Relaxed structures from a DFT study of an O vacancy in a stack of amorphous Al2O3 between TiN(001) electrodes with 5.2 more O per nm²

They can include metastable forms and reference structures, such as a clean host or a free molecule. Learned potentials proposed many of the starting structures, and made any amorphous part.

A periodic cell (Al68N65O113Ti65), relaxed in r2SCAN:
311
Lattice="10.79 0 0 0 10.79 0 0.1492 -0.0123 27.499" pbc="T T T"
N 4.295 5.478 0.046
Ti 6.294 5.911 0.01
N 0.952 0.539 0.143
N 5.131 1.31 0.146
N 9.284 2.165 0.136
N 6.774 3.808 0.144
Ti 8.801 4.14 0.064
N 0.152 4.602 0.111
Ti 2.301 5.017 0.091
N 8.471 6.34 0.111
Ti 10.606 6.842 0.096
Ti 8.057 8.473 0.077
N 7.6 10.451 0.127
N 2.656 2.97 0.15
N 1.815 7.166 0.215
N 5.911 7.951 0.173
N 10.098 8.835 0.174
N 3.473 9.598 0.183
N 8.854 4.23 2.143
N 9.686 0.098 2.192
Ti 0.964 0.529 2.236
N 3.054 0.911 2.201
Ti 5.127 1.334 2.214
N 7.195 1.743 2.194
Ti 9.276 2.13 2.222
N 0.566 2.573 2.177
Ti 2.674 2.969 2.229
N 4.71 3.401 2.223
Ti 6.744 3.79 2.219
Ti 0.163 4.607 2.195
N 2.228 5.057 2.184
Ti 4.305 5.469 2.233
N 6.365 5.895 2.156
Ti 8.434 6.322 2.192
N 10.526 6.733 2.183
N 3.879 7.551 2.204
Ti 5.903 7.98 2.213
N 8.022 8.399 2.169
N 1.393 9.236 2.214
Ti 3.469 9.633 2.232
N 5.535 10.049 2.196
Ti 7.605 10.481 2.23
Ti 1.842 7.167 2.254
Ti 10.112 8.86 2.259
Ti 9.689 0.098 4.327
N 0.973 0.507 4.328
Ti 3.057 0.912 4.349
N 5.128 1.332 4.323
Ti 7.199 1.75 4.341
N 9.276 2.164 4.321
N 2.637 2.993 4.328
N 6.782 3.824 4.33
Ti 8.859 4.245 4.31
N 0.146 4.657 4.315
Ti 2.219 5.071 4.304
N 4.296 5.482 4.345
Ti 6.37 5.893 4.306
N 8.444 6.317 4.314
Ti 10.517 6.731 4.295
N 1.804 7.147 4.342
N 5.953 7.974 4.324
Ti 8.028 8.392 4.298
N 10.104 8.812 4.347
Ti 1.385 9.221 4.329
N 3.463 9.633 4.329
Ti 5.54 10.05 4.347
N 7.616 10.468 4.33
Ti 0.564 2.585 4.352
Ti 4.713 3.406 4.371
Ti 3.875 7.561 4.366
Ti 0.964 0.487 6.431
Ti 5.133 1.321 6.421
Ti 9.293 2.146 6.43
Ti 2.626 2.998 6.428
Ti 0.136 4.687 6.418
Ti 8.472 6.357 6.419
N 10.508 6.741 6.443
Ti 1.758 7.155 6.449
Ti 5.98 7.986 6.418
Ti 3.455 9.63 6.419
Ti 7.643 10.456 6.427
N 9.695 0.091 6.462
N 3.049 0.918 6.483
N 7.209 1.747 6.477
N 0.561 2.592 6.488
N 4.708 3.41 6.5
Ti 6.792 3.835 6.451
N 8.866 4.251 6.474
N 2.211 5.077 6.482
Ti 4.285 5.495 6.468
N 6.378 5.908 6.472
N 3.881 7.564 6.493
N 8.034 8.402 6.48
Ti 10.095 8.813 6.46
N 1.382 9.222 6.47
N 5.546 10.048 6.476
N 1.006 0.514 8.489
N 5.119 1.331 8.488
N 9.296 2.172 8.481
N 2.632 2.988 8.511
N 6.798 3.818 8.513
N 4.3 5.5 8.532
N 8.436 6.358 8.502
N 1.764 7.144 8.478
N 5.984 7.983 8.508
N 10.079 8.819 8.534
N 3.467 9.631 8.499
N 7.634 10.473 8.536
Ti 4.648 3.335 8.628
Ti 8.897 4.239 8.63
N 0.125 4.699 8.561
Ti 3.901 7.616 8.635
Ti 3.041 0.883 8.666
Ti 7.227 1.699 8.668
Ti 0.591 2.581 8.664
Ti 2.133 5.122 8.724
Ti 6.455 5.965 8.674
Ti 5.532 10.055 8.711
Ti 7.995 8.464 8.845
Ti 1.391 9.197 8.807
Ti 9.758 0.118 8.881
Ti 10.423 6.784 8.972
O 7.159 1.945 10.476
O 4.817 3.615 10.543
O 8.641 4.163 10.54
O 2.467 5.217 10.516
O 6.277 5.611 10.482
O 3.902 7.337 10.526
O 1.541 8.993 10.523
O 5.514 10.002 10.543
O 10.01 0.192 10.569
O 3.095 0.944 10.592
O 0.578 2.677 10.608
Al 4.391 5.554 10.7
O 10.135 6.924 10.709
Al 6.766 3.8 10.788
O 7.893 8.566 10.801
Al 10.003 3.511 11.478
Al 1.986 1.962 11.614
Al 2.624 8.101 11.553
Al 4.368 0.171 11.696
Al 9.256 8.003 11.814
Al 6.832 9.687 11.891
Al 7.314 1.519 12.239
Al 1.868 5.062 12.243
O 2.634 3.451 12.303
O 3.575 9.398 12.342
Al 10.102 0.116 12.377
O 9.097 2.314 12.441
O 8.257 10.714 12.391
O 6.395 3.15 12.503
O 0.129 4.621 12.507
O 4.48 5.306 12.465
O 5.956 0.347 12.577
Al 4.499 3.386 12.576
O 1.975 6.829 12.613
O 10.431 9.126 12.571
O 1.061 0.929 12.699
O 3.988 1.559 12.856
O 6.067 8.563 13.172
O 8.655 7.75 13.525
Al 4.423 8.777 13.751
O 10.05 0.625 14.232
Al 9.314 2.51 14.18
Al 4.872 5.674 14.172
Al 10.399 8.332 14.178
O 8.954 4.289 14.404
Al 10.78 4.695 14.377
O 1.908 5.004 14.402
O 3.863 7.207 14.43
Al 0.985 1.338 14.465
O 4.456 3.916 14.46
O 6.585 6.12 14.503
Al 1.979 6.859 14.54
Al 7.133 7.967 14.455
O 1.457 8.594 14.482
Al 4.083 1.123 14.555
O 0.19 2.9 14.633
O 10.722 6.572 14.6
O 3.882 10.132 14.838
O 2.617 2.037 14.942
O 7.999 1.654 14.986
Al 2.856 3.744 15.209
O 7.423 9.753 15.268
Al 8.864 10.75 15.344
Al 7.814 5.178 15.354
Al 2.308 9.658 15.501
O 9.878 9.142 15.678
O 1.319 0.225 15.875
O 5.207 1.524 15.86
Al 6.747 2.32 15.919
O 6.049 8.013 16.084
O 6.98 4.006 16.404
Al 10.528 6.447 16.407
O 10.691 4.723 16.467
O 4.426 5.528 16.511
O 8.633 6.333 16.458
O 1.557 6.83 16.464
Al 6.835 9.385 16.877
O 2.447 3.796 17.051
Al 5.295 6.86 17.118
O 2.691 9.059 17.117
O 9.021 0.203 17.179
O 0.159 1.992 17.498
Al 0.72 3.659 17.518
Al 9.735 9.328 17.45
Al 1.417 0.686 17.601
Al 5.163 1.311 17.73
O 6.965 1.795 17.658
O 3.364 0.742 17.834
Al 3.881 4.52 17.812
Al 1.46 7.961 17.783
O 10.416 7.639 17.857
O 8.081 8.65 17.918
O 5.631 10.252 17.873
Al 8.159 6.871 18.083
Al 4.019 9.489 18.146
Al 9.287 1.635 18.227
O 4.944 3.165 18.192
Al 6.954 3.534 18.181
O 0.545 9.923 18.197
O 8.777 3.38 18.433
O 6.508 6.292 18.357
O 4.511 7.808 18.388
O 0.483 3.997 19.306
O 3.966 5.454 19.355
O 9.187 6.132 19.417
O 1.478 7.262 19.443
O 1.498 1.011 19.477
Al 3.242 0.992 19.646
Al 9.525 4.38 19.678
O 5.121 1.192 19.774
Al 5.349 6.934 19.801
O 9.619 1.03 19.936
O 6.583 3.803 19.868
Al 10.478 7.381 19.917
O 3.732 9.967 19.851
Al 0.378 10.495 19.962
O 3.193 2.717 20.247
Al 4.995 2.995 20.211
O 9.912 9.125 20.152
Al 2.74 6.329 20.294
O 6.267 8.5 20.308
Al 5.685 10.24 20.308
Al 1.608 3.39 20.637
O 3.77 7.512 21.052
O 7.155 0.134 21.205
O 8.907 3.757 21.222
O 1.925 5.064 21.218
O 6.414 6.141 21.18
Al 8.749 10.067 21.236
O 1.532 9.869 21.258
Al 6.896 4.38 21.522
O 10.642 6.756 21.629
Al 3.312 9.199 21.554
Al 9.692 2.044 21.681
O 0.588 2.616 21.835
Al 6.84 7.744 21.826
O 5.395 3.362 21.934
O 4.942 9.985 21.957
O 8.418 8.517 22.123
O 9.945 0.201 22.219
Al 0.944 5.66 22.543
Al 6.019 0.324 22.764
Al 0.731 10.295 22.83
Al 9.767 7.664 22.928
O 7.296 4.606 23.243
O 4.683 1.306 23.414
O 9.043 2.381 23.387
O 2.757 3.43 23.421
O 2.889 9.464 23.366
O 1.577 0.892 23.548
O 2.025 6.638 23.506
O 6.355 7.653 23.528
O 0.274 8.716 23.501
Al 4.493 3.264 23.572
O 0.137 4.481 23.609
Al 1.218 2.683 23.672
Al 9.006 4.281 23.722
O 4.672 5.229 23.801
O 9.02 6.326 23.751
O 7.364 10.563 23.801
Al 3.237 0.371 24.019
Al 6.272 5.875 24.021
Al 1.983 8.236 24.355
Al 8.513 1.05 24.497
Al 3.225 5.811 24.566
Al 6.942 8.973 24.655
O 4.872 3.267 25.395
O 3.54 7.387 25.402
O 9.714 0.225 25.464
O 0.68 2.843 25.462
O 9.193 4.47 25.545
O 7.407 1.81 25.599
Al 0.329 4.718 25.553
O 6.905 5.965 25.631
Al 8.743 6.426 25.558
O 8.237 8.239 25.594
O 5.647 9.685 25.575
O 3.249 0.756 25.681
O 2.131 5.041 25.686
O 10.63 6.517 25.748
O 1.538 9.195 25.716
Ti 4.879 3.346 27.117
Ti 9.835 0.094 27.236
Ti 3.926 7.556 27.242
Ti 7.311 1.709 27.346
Ti 0.734 2.489 27.319
Ti 5.638 9.981 27.333
Ti 3.228 0.905 27.403
Ti 1.525 9.266 27.447

A periodic cell (Al68N65O113Ti65), relaxed in r2SCAN:
311
Lattice="10.79 0 0 0 10.79 0 0.1492 -0.0123 27.499" pbc="T T T"
Ti 6.292 5.927 0.016
N 9.281 2.182 0.144
N 6.766 3.826 0.149
Ti 8.794 4.162 0.06
N 0.141 4.611 0.11
Ti 2.289 5.029 0.096
N 4.288 5.49 0.06
N 8.465 6.354 0.119
Ti 10.597 6.857 0.102
Ti 8.051 8.485 0.093
N 7.595 10.466 0.139
N 0.946 0.554 0.158
N 5.126 1.326 0.155
N 2.646 2.986 0.159
N 1.805 7.175 0.231
N 5.907 7.965 0.189
N 10.092 8.847 0.191
N 3.467 9.616 0.2
N 8.847 4.24 2.147
N 9.681 0.108 2.202
Ti 0.956 0.543 2.246
N 3.048 0.922 2.213
Ti 5.122 1.346 2.223
N 7.19 1.754 2.203
Ti 9.271 2.142 2.226
N 0.56 2.583 2.188
Ti 2.666 2.981 2.237
N 4.704 3.41 2.231
Ti 6.74 3.801 2.225
Ti 0.155 4.614 2.202
N 2.221 5.065 2.193
Ti 4.299 5.476 2.241
N 6.359 5.905 2.165
Ti 8.428 6.33 2.202
N 10.52 6.741 2.193
N 3.873 7.56 2.214
Ti 5.898 7.988 2.226
N 8.016 8.408 2.183
N 1.387 9.245 2.229
Ti 3.463 9.643 2.246
N 5.53 10.058 2.208
Ti 7.601 10.493 2.24
Ti 1.835 7.172 2.265
Ti 10.107 8.868 2.271
Ti 9.684 0.103 4.336
N 0.969 0.511 4.337
N 5.124 1.336 4.33
Ti 7.195 1.755 4.349
N 9.271 2.169 4.327
N 2.632 2.998 4.335
N 6.777 3.828 4.337
Ti 8.854 4.25 4.318
N 0.141 4.662 4.321
Ti 2.213 5.074 4.314
Ti 6.366 5.896 4.315
N 8.439 6.321 4.323
Ti 10.512 6.734 4.304
N 5.949 7.978 4.334
Ti 8.024 8.395 4.308
Ti 1.381 9.225 4.34
N 3.459 9.637 4.339
N 7.611 10.473 4.339
Ti 3.052 0.917 4.358
Ti 0.559 2.59 4.364
Ti 4.708 3.41 4.379
N 4.291 5.486 4.354
N 1.798 7.151 4.351
Ti 3.871 7.564 4.376
N 10.099 8.816 4.357
Ti 5.536 10.055 4.356
Ti 0.96 0.486 6.437
Ti 5.131 1.318 6.427
Ti 9.287 2.145 6.435
Ti 2.622 2.995 6.435
Ti 0.13 4.687 6.423
Ti 8.467 6.357 6.426
Ti 5.977 7.986 6.427
Ti 3.453 9.629 6.426
Ti 7.64 10.455 6.434
N 9.692 0.09 6.47
N 3.045 0.916 6.491
N 7.206 1.745 6.484
N 0.556 2.591 6.494
N 4.704 3.408 6.506
Ti 6.789 3.833 6.458
N 8.861 4.25 6.482
N 2.206 5.076 6.49
Ti 4.282 5.494 6.476
N 6.374 5.907 6.48
N 10.504 6.741 6.451
Ti 1.754 7.155 6.456
N 3.877 7.563 6.502
N 8.03 8.4 6.489
Ti 10.09 8.812 6.466
N 1.379 9.221 6.479
N 5.543 10.047 6.484
N 1.004 0.51 8.495
N 5.116 1.324 8.495
N 9.29 2.167 8.487
N 2.629 2.981 8.516
N 6.797 3.81 8.518
N 4.297 5.491 8.541
N 8.432 6.353 8.512
N 1.76 7.139 8.487
N 5.983 7.979 8.517
N 10.076 8.815 8.54
N 3.467 9.627 8.508
N 7.632 10.467 8.543
Ti 4.646 3.32 8.623
Ti 8.893 4.233 8.636
N 0.12 4.694 8.566
Ti 3.898 7.616 8.634
Ti 3.04 0.876 8.674
Ti 7.227 1.694 8.67
Ti 0.586 2.575 8.653
Ti 2.123 5.114 8.718
Ti 6.456 5.96 8.68
Ti 5.533 10.051 8.721
Ti 1.384 9.197 8.807
Ti 9.752 0.111 8.884
Ti 7.993 8.457 8.855
Ti 10.422 6.778 8.976
O 7.156 1.928 10.485
O 4.821 3.582 10.541
O 2.464 5.184 10.513
O 6.271 5.594 10.483
O 3.902 7.325 10.523
O 1.541 9.007 10.524
O 10.004 0.171 10.571
O 3.101 0.938 10.605
O 0.563 2.658 10.604
O 8.63 4.141 10.551
O 5.524 9.998 10.555
Al 4.376 5.531 10.66
O 10.14 6.912 10.711
Al 6.761 3.782 10.791
O 7.895 8.544 10.812
Al 9.987 3.479 11.481
Al 2.632 8.11 11.538
Al 1.954 1.939 11.593
Al 4.383 0.169 11.707
Al 9.26 7.979 11.827
Al 6.836 9.655 11.91
Al 7.322 1.492 12.24
Al 1.855 5.035 12.234
O 2.624 3.408 12.313
O 3.582 9.398 12.345
Al 10.101 0.088 12.38
O 4.466 5.26 12.418
O 8.265 10.685 12.399
O 9.117 2.259 12.458
O 6.402 3.137 12.518
O 0.113 4.597 12.488
O 5.974 0.313 12.605
Al 4.5 3.351 12.55
O 1.968 6.828 12.567
O 10.437 9.102 12.584
O 1.05 0.894 12.682
O 4.057 1.558 12.874
O 6.062 8.54 13.193
O 8.656 7.716 13.528
Al 4.413 8.774 13.763
Al 4.864 5.686 14.071
Al 9.371 2.452 14.199
Al 10.403 8.326 14.198
O 10.078 0.573 14.269
O 1.881 4.982 14.294
O 8.981 4.232 14.35
Al 10.776 4.685 14.366
Al 1.961 6.849 14.447
O 3.856 7.179 14.391
Al 1.023 1.252 14.458
O 4.391 3.992 14.525
O 6.546 6.122 14.504
Al 7.15 7.976 14.484
O 1.471 8.599 14.529
Al 4.155 1.061 14.572
O 0.26 2.859 14.644
O 10.781 6.579 14.583
O 2.656 1.927 14.876
O 3.879 10.097 14.873
O 8.084 1.637 15.086
Al 2.735 3.642 15.059
Al 7.848 5.176 15.25
O 7.432 9.733 15.253
Al 8.884 10.709 15.404
Al 2.324 9.58 15.649
O 9.857 9.094 15.706
O 1.35 0.204 15.936
O 5.288 1.514 15.879
Al 6.803 2.349 15.94
O 6.115 8.005 16.148
O 6.941 4.043 16.283
O 8.69 6.338 16.28
O 10.688 4.72 16.414
Al 10.667 6.465 16.417
O 1.688 6.691 16.38
O 4.255 5.775 16.717
O 2.315 3.652 16.905
Al 6.973 9.39 16.925
O 3.026 8.773 17.075
Al 5.656 6.709 17.163
O 8.848 0.059 17.276
Al 3.002 7.001 17.438
Al 0.574 3.585 17.49
Al 9.731 9.153 17.494
Al 1.011 0.59 17.622
O 10.677 1.952 17.552
O 7.017 1.951 17.728
Al 3.642 4.425 17.731
O 3.582 0.608 17.807
Al 5.259 1.338 17.759
O 10.247 7.389 17.922
Al 8.428 6.735 17.997
O 8.06 8.489 17.978
O 0.51 9.752 18.007
O 5.825 10.26 17.98
Al 6.933 3.909 18.15
Al 4.162 9.583 18.108
O 4.876 3.281 18.19
O 6.815 5.858 18.152
Al 8.911 1.654 18.291
O 8.726 3.543 18.421
O 4.727 7.656 18.451
O 3.01 5.706 18.84
O 0.453 3.97 19.3
O 1.518 0.636 19.374
Al 3.23 0.94 19.547
O 9.129 6.097 19.585
Al 9.502 4.376 19.74
O 1.385 7.753 19.678
Al 0.953 9.67 19.748
O 5.117 1.233 19.781
O 3.823 9.902 19.846
O 6.512 3.838 19.886
Al 10.4 7.375 19.892
O 9.19 1.202 20.034
O 3.111 2.7 20.149
Al 5.296 7.239 20.109
O 10 9.173 20.098
Al 4.977 2.975 20.228
Al 2.467 6.529 20.303
Al 5.726 10.338 20.349
O 6.333 8.618 20.417
Al 1.589 3.477 20.65
O 3.769 7.484 21.057
Al 8.87 10.311 21.053
O 1.893 5.148 21.233
O 6.408 6.242 21.169
O 7.144 0.206 21.28
O 8.857 3.834 21.299
O 1.711 9.816 21.37
Al 6.87 4.429 21.516
Al 9.633 2.091 21.673
O 10.647 6.799 21.656
Al 3.405 9.228 21.677
O 0.556 2.672 21.818
O 5.325 3.441 21.932
Al 7.044 7.812 21.864
O 4.948 10.077 21.983
O 8.541 8.672 22.068
O 9.96 0.304 22.24
Al 0.916 5.712 22.59
Al 6.063 0.375 22.804
Al 0.714 10.39 22.77
Al 9.813 7.773 22.923
O 7.267 4.688 23.234
O 9.014 2.43 23.405
O 2.74 3.482 23.392
O 1.637 0.919 23.513
O 4.721 1.367 23.45
O 2.023 6.693 23.527
O 6.415 7.717 23.515
O 0.331 8.811 23.497
O 3.044 9.456 23.479
Al 4.474 3.312 23.586
O 10.907 4.517 23.621
Al 1.217 2.701 23.652
Al 8.983 4.313 23.688
O 9.018 6.432 23.732
O 4.657 5.294 23.808
O 7.373 10.598 23.86
Al 3.287 0.395 24.04
Al 6.255 5.944 24.03
Al 1.991 8.302 24.37
Al 8.53 1.084 24.509
Al 3.212 5.855 24.59
Al 6.955 9.024 24.687
O 0.673 2.856 25.449
O 4.848 3.319 25.404
O 3.549 7.407 25.444
O 9.726 0.257 25.484
O 9.171 4.515 25.525
Al 0.311 4.736 25.548
Al 8.742 6.465 25.544
O 7.414 1.838 25.615
O 6.896 6.015 25.635
O 8.24 8.275 25.622
O 5.635 9.7 25.597
O 3.237 0.8 25.697
O 2.117 5.059 25.689
O 1.526 9.213 25.749
O 10.624 6.541 25.753
Ti 4.87 3.369 27.129
Ti 9.833 0.107 27.251
Ti 0.725 2.503 27.308
Ti 3.926 7.57 27.272
Ti 3.221 0.922 27.42
Ti 7.304 1.725 27.356
Ti 5.631 9.996 27.354
Ti 1.52 9.28 27.475

A periodic cell (Al68N65O113Ti65), relaxed in r2SCAN:
311
Lattice="10.79 0 0 0 10.79 0 0.1492 -0.0123 27.499" pbc="T T T"
N 4.296 5.474 0.045
Ti 6.3 5.91 0.005
N 0.952 0.53 0.142
N 9.282 2.159 0.138
N 6.775 3.804 0.144
Ti 8.798 4.141 0.065
N 0.151 4.596 0.114
Ti 2.3 5.01 0.092
N 8.473 6.335 0.11
Ti 10.604 6.834 0.096
Ti 8.058 8.463 0.074
N 7.599 10.444 0.129
N 5.132 1.303 0.151
N 2.657 2.963 0.153
N 1.817 7.158 0.214
N 5.911 7.945 0.173
N 10.099 8.829 0.173
N 3.472 9.589 0.181
N 8.852 4.226 2.145
N 9.685 0.093 2.193
Ti 0.963 0.522 2.237
N 3.053 0.906 2.203
Ti 5.127 1.328 2.215
N 7.194 1.739 2.197
Ti 9.274 2.125 2.223
N 0.565 2.567 2.179
Ti 2.673 2.965 2.231
N 4.709 3.396 2.224
Ti 6.743 3.787 2.221
Ti 0.162 4.603 2.197
N 2.228 5.053 2.186
Ti 4.305 5.466 2.233
N 6.365 5.892 2.156
Ti 8.432 6.319 2.194
N 10.526 6.729 2.185
N 3.879 7.546 2.208
Ti 5.901 7.975 2.213
N 8.021 8.394 2.17
N 1.393 9.231 2.214
Ti 3.468 9.626 2.231
N 5.534 10.043 2.198
Ti 7.604 10.475 2.23
Ti 1.843 7.162 2.254
Ti 10.113 8.855 2.259
Ti 9.687 0.094 4.328
N 0.972 0.503 4.33
N 5.127 1.329 4.325
Ti 7.197 1.746 4.343
N 9.274 2.161 4.323
N 2.635 2.99 4.33
N 6.78 3.821 4.332
Ti 8.857 4.243 4.311
N 0.144 4.655 4.317
Ti 2.217 5.068 4.306
N 4.294 5.479 4.346
Ti 6.369 5.89 4.308
N 8.442 6.315 4.316
Ti 10.515 6.729 4.296
N 1.802 7.145 4.343
N 5.952 7.972 4.325
Ti 8.027 8.389 4.299
N 10.102 8.809 4.348
Ti 1.384 9.218 4.332
N 3.461 9.63 4.33
Ti 5.538 10.047 4.349
N 7.614 10.465 4.332
Ti 3.055 0.909 4.351
Ti 0.562 2.582 4.354
Ti 4.712 3.403 4.372
Ti 3.874 7.559 4.369
Ti 0.961 0.486 6.433
Ti 5.131 1.319 6.423
Ti 9.29 2.144 6.431
Ti 2.623 2.996 6.43
Ti 0.133 4.686 6.419
Ti 8.47 6.358 6.42
N 10.506 6.741 6.445
Ti 5.979 7.986 6.42
Ti 3.453 9.63 6.421
Ti 7.641 10.456 6.43
N 9.693 0.09 6.464
N 3.046 0.916 6.486
N 7.207 1.745 6.479
N 0.558 2.591 6.49
N 4.705 3.408 6.501
Ti 6.79 3.833 6.453
N 8.863 4.25 6.475
N 2.208 5.076 6.484
Ti 4.282 5.494 6.47
N 6.376 5.907 6.473
Ti 1.755 7.155 6.45
N 3.878 7.563 6.495
N 8.031 8.401 6.482
Ti 10.092 8.813 6.462
N 1.38 9.221 6.472
N 5.544 10.047 6.478
N 1.003 0.515 8.494
N 5.115 1.331 8.492
N 9.293 2.172 8.484
N 2.628 2.988 8.513
N 6.795 3.817 8.514
N 4.295 5.5 8.535
N 8.434 6.36 8.505
N 1.76 7.146 8.48
N 5.982 7.984 8.511
N 10.076 8.821 8.539
N 3.464 9.632 8.502
N 7.631 10.473 8.541
Ti 4.644 3.33 8.627
Ti 8.895 4.24 8.63
N 0.12 4.701 8.561
Ti 3.898 7.619 8.631
Ti 3.037 0.882 8.669
Ti 7.226 1.7 8.673
Ti 0.586 2.583 8.664
Ti 2.125 5.124 8.722
Ti 6.455 5.967 8.671
Ti 5.528 10.056 8.717
Ti 1.388 9.198 8.81
Ti 9.757 0.12 8.89
Ti 7.991 8.466 8.852
Ti 10.417 6.787 8.978
O 7.157 1.949 10.481
O 4.811 3.611 10.537
O 8.636 4.173 10.539
O 2.456 5.219 10.515
O 6.272 5.612 10.476
O 3.901 7.341 10.523
O 1.543 8.999 10.528
O 5.504 10.003 10.549
O 10.011 0.199 10.578
O 3.09 0.952 10.601
O 0.568 2.694 10.613
Al 4.381 5.552 10.675
O 10.132 6.935 10.715
Al 6.76 3.803 10.783
O 7.888 8.573 10.811
Al 9.995 3.531 11.486
Al 1.973 1.974 11.607
Al 2.632 8.109 11.553
Al 4.362 0.18 11.706
Al 9.256 8.017 11.822
Al 6.826 9.697 11.896
Al 7.31 1.531 12.25
Al 1.854 5.06 12.243
O 2.634 3.456 12.298
Al 10.096 0.13 12.388
O 9.083 2.341 12.449
O 4.485 5.309 12.439
O 3.572 9.406 12.358
O 8.254 10.725 12.395
O 6.385 3.162 12.503
O 0.113 4.64 12.525
O 5.952 0.357 12.574
Al 4.494 3.388 12.573
O 1.981 6.831 12.608
O 10.427 9.141 12.586
O 1.053 0.957 12.71
O 3.987 1.565 12.88
O 6.057 8.581 13.193
O 8.657 7.753 13.536
Al 4.411 8.801 13.781
Al 4.895 5.7 14.111
O 10.038 0.661 14.235
Al 9.291 2.543 14.188
Al 10.392 8.343 14.194
O 8.939 4.323 14.429
Al 10.765 4.731 14.414
O 1.903 5.005 14.388
O 3.875 7.205 14.434
Al 0.971 1.39 14.47
O 4.466 3.965 14.47
O 6.575 6.154 14.549
Al 1.989 6.857 14.51
Al 7.139 8.001 14.471
O 1.455 8.587 14.483
Al 4.045 1.132 14.578
O 0.162 2.937 14.662
O 10.744 6.603 14.656
O 3.829 10.142 14.872
O 7.962 1.678 14.962
O 2.607 2.09 14.952
Al 2.872 3.79 15.234
O 7.437 9.76 15.263
Al 7.817 5.211 15.398
Al 8.87 10.771 15.352
Al 2.224 9.682 15.521
O 9.899 9.172 15.687
O 1.3 0.289 15.879
O 5.18 1.534 15.876
Al 6.722 2.339 15.913
O 6.013 8.082 16.107
O 6.974 4.022 16.438
O 1.688 6.739 16.44
O 10.693 4.789 16.509
O 8.618 6.381 16.472
Al 10.592 6.53 16.482
O 4.399 5.533 16.596
Al 6.868 9.428 16.89
O 2.45 3.807 17.09
Al 5.306 6.877 17.096
O 2.582 9.133 17.147
O 8.991 0.238 17.16
O 0.156 2.052 17.5
Al 0.713 3.707 17.542
Al 9.805 9.352 17.471
Al 1.382 0.745 17.613
O 6.947 1.784 17.646
Al 5.169 1.319 17.746
Al 2.338 7.517 17.802
O 3.36 0.731 17.866
Al 3.897 4.482 17.869
O 10.371 7.644 17.908
O 8.096 8.726 17.947
O 5.617 10.236 17.895
Al 8.209 6.947 18.104
Al 3.951 9.622 18.104
Al 9.324 1.626 18.238
O 4.947 3.135 18.22
Al 6.983 3.497 18.195
O 0.429 10.161 18.245
O 4.196 7.754 18.273
O 6.475 6.452 18.381
O 8.781 3.358 18.459
O 0.474 3.998 19.333
O 4.004 5.435 19.412
O 9.169 6.123 19.434
O 1.59 7.079 19.368
O 1.506 1.146 19.551
Al 3.251 1.003 19.693
Al 9.517 4.39 19.696
O 5.135 1.175 19.789
Al 5.314 6.878 19.829
Al 10.564 7.384 19.78
O 3.721 9.96 19.847
O 6.584 3.828 19.865
O 9.612 1.061 19.972
Al 0.377 10.563 19.983
Al 5.031 2.973 20.245
O 9.979 9.121 20.186
O 3.242 2.727 20.289
O 6.188 8.46 20.274
Al 5.679 10.213 20.29
Al 2.755 6.22 20.416
Al 1.586 3.274 20.618
O 3.759 7.488 21.066
O 7.159 0.079 21.184
O 8.89 3.763 21.244
O 6.395 6.121 21.192
Al 8.77 10.037 21.221
O 1.934 4.948 21.273
O 1.559 9.913 21.257
Al 6.932 4.369 21.535
O 10.705 6.74 21.552
Al 3.308 9.192 21.559
Al 9.674 2.029 21.7
Al 6.817 7.736 21.808
O 0.572 2.579 21.869
O 4.942 9.964 21.945
O 5.454 3.317 21.959
O 8.405 8.482 22.075
O 9.935 0.183 22.234
Al 0.922 5.618 22.536
Al 6.023 0.298 22.752
Al 9.79 7.638 22.833
Al 0.726 10.284 22.831
O 7.305 4.619 23.257
O 4.688 1.272 23.416
O 9.015 2.368 23.392
O 2.897 9.434 23.368
O 2.777 3.382 23.465
O 2.018 6.603 23.489
O 6.354 7.647 23.519
O 0.278 8.688 23.462
O 1.576 0.863 23.572
Al 4.512 3.228 23.588
O 0.135 4.449 23.62
Al 1.226 2.656 23.691
Al 9.008 4.268 23.724
O 9.068 6.322 23.719
O 4.67 5.209 23.789
O 7.365 10.543 23.792
Al 3.24 0.343 24.029
Al 6.261 5.871 24.02
Al 1.97 8.206 24.341
Al 8.505 1.03 24.499
Al 3.217 5.777 24.555
Al 6.943 8.959 24.652
O 4.895 3.256 25.402
O 3.535 7.359 25.39
O 9.711 0.212 25.465
O 0.673 2.827 25.475
O 9.191 4.471 25.543
Al 8.759 6.431 25.532
O 7.401 1.789 25.602
Al 0.327 4.704 25.558
O 6.913 5.971 25.623
O 8.24 8.233 25.591
O 5.648 9.671 25.573
O 3.258 0.742 25.687
O 2.127 5.024 25.688
O 10.638 6.508 25.748
O 1.532 9.17 25.705
Ti 4.884 3.341 27.125
Ti 9.834 0.085 27.237
Ti 3.922 7.544 27.228
Ti 7.311 1.701 27.349
Ti 0.73 2.481 27.33
Ti 5.638 9.971 27.332
Ti 3.229 0.9 27.408
Ti 1.525 9.258 27.438
